Relaxed point defects in Zr5BN4 (I4/m)

Each is one defect in a periodic cell, named by the atoms that it adds and removes. Nearby atoms may have rearranged, and its site needn't be the most stable one. Unless it was free, the lattice is the bulk crystal's, which may come from another functional.

Ca in place of one Zr atom (B8CaN32Zr39), relaxed in r2SCAN:
80
Lattice="-7.3602 7.3602 0 7.3602 0 9.2579 14.7204 14.7204 18.5157" pbc="T T T"
N -1.46 4.431 2.316
Zr -5.142 8.099 2.304
Zr 1.462 2.953 4.647
N 0.755 5.141 4.632
N -2.218 6.608 4.629
Zr -2.954 8.821 4.627
N 4.432 1.458 6.943
Zr 3.685 3.676 6.947
Zr 0.738 5.147 6.945
N 2.929 5.902 6.944
B 0.003 7.363 6.944
Zr -0.731 9.579 6.937
N -1.46 11.792 6.942
Zr 2.218 8.099 6.954
N 6.534 2.194 9.258
Zr 5.903 4.402 9.258
Zr 2.96 5.883 9.258
N 5.143 6.605 9.258
N 2.252 8.034 9.258
Zr 4.412 8.826 9.258
Ca 1.408 10.275 9.258
N 0.724 12.577 9.258
Zr 8.093 5.142 11.555
Zr 5.143 6.63 11.569
B 7.359 7.361 11.573
N 4.432 8.824 11.574
Zr 6.629 9.584 11.573
Zr 3.679 11.041 11.571
N 5.902 11.798 11.574
N 2.925 13.258 11.575
Zr 2.214 15.447 11.567
N 8.813 2.923 11.66
Zr 10.31 5.896 13.885
Zr 7.363 7.362 13.887
N 9.579 8.114 13.885
N 6.609 9.578 13.886
Zr 8.822 10.314 13.869
B 3.685 11.042 13.888
Zr 5.903 11.773 13.889
N 8.115 12.501 13.884
N 5.143 13.968 13.887
Zr 4.406 16.181 13.889
N 8.813 10.284 16.113
Zr 12.503 6.63 16.205
N 11.792 8.824 16.199
Zr 11.039 11.041 16.202
Zr 8.093 12.502 16.219
N 10.285 13.258 16.199
B 7.359 14.721 16.201
Zr 9.574 15.447 16.206
Zr 6.629 16.944 16.201
N 5.902 19.158 16.2
Zr 14.714 7.378 18.516
N 13.966 9.59 18.516
B 11.104 11.062 18.516
Zr 13.277 11.779 18.516
Zr 10.308 13.254 18.516
N 12.505 13.969 18.516
Zr 14.719 14.719 18.516
N 9.566 15.473 18.516
Zr 11.761 16.175 18.516
Zr 8.825 17.672 18.516
B 11.043 18.392 18.516
N 8.121 19.865 18.516
N 16.183 10.287 20.821
Zr 15.459 12.508 20.828
Zr 12.503 13.99 20.828
B 14.723 14.723 20.83
N 11.793 16.178 20.83
Zr 13.99 16.939 20.836
Zr 11.045 18.396 20.827
N 10.289 20.623 20.83
Zr 17.671 13.256 23.146
Zr 14.723 14.722 23.144
N 16.94 15.474 23.147
N 13.969 16.938 23.145
B 11.045 18.402 23.144
Zr 13.263 19.133 23.143
Zr 19.863 13.99 25.461
N 16.183 17.647 25.469
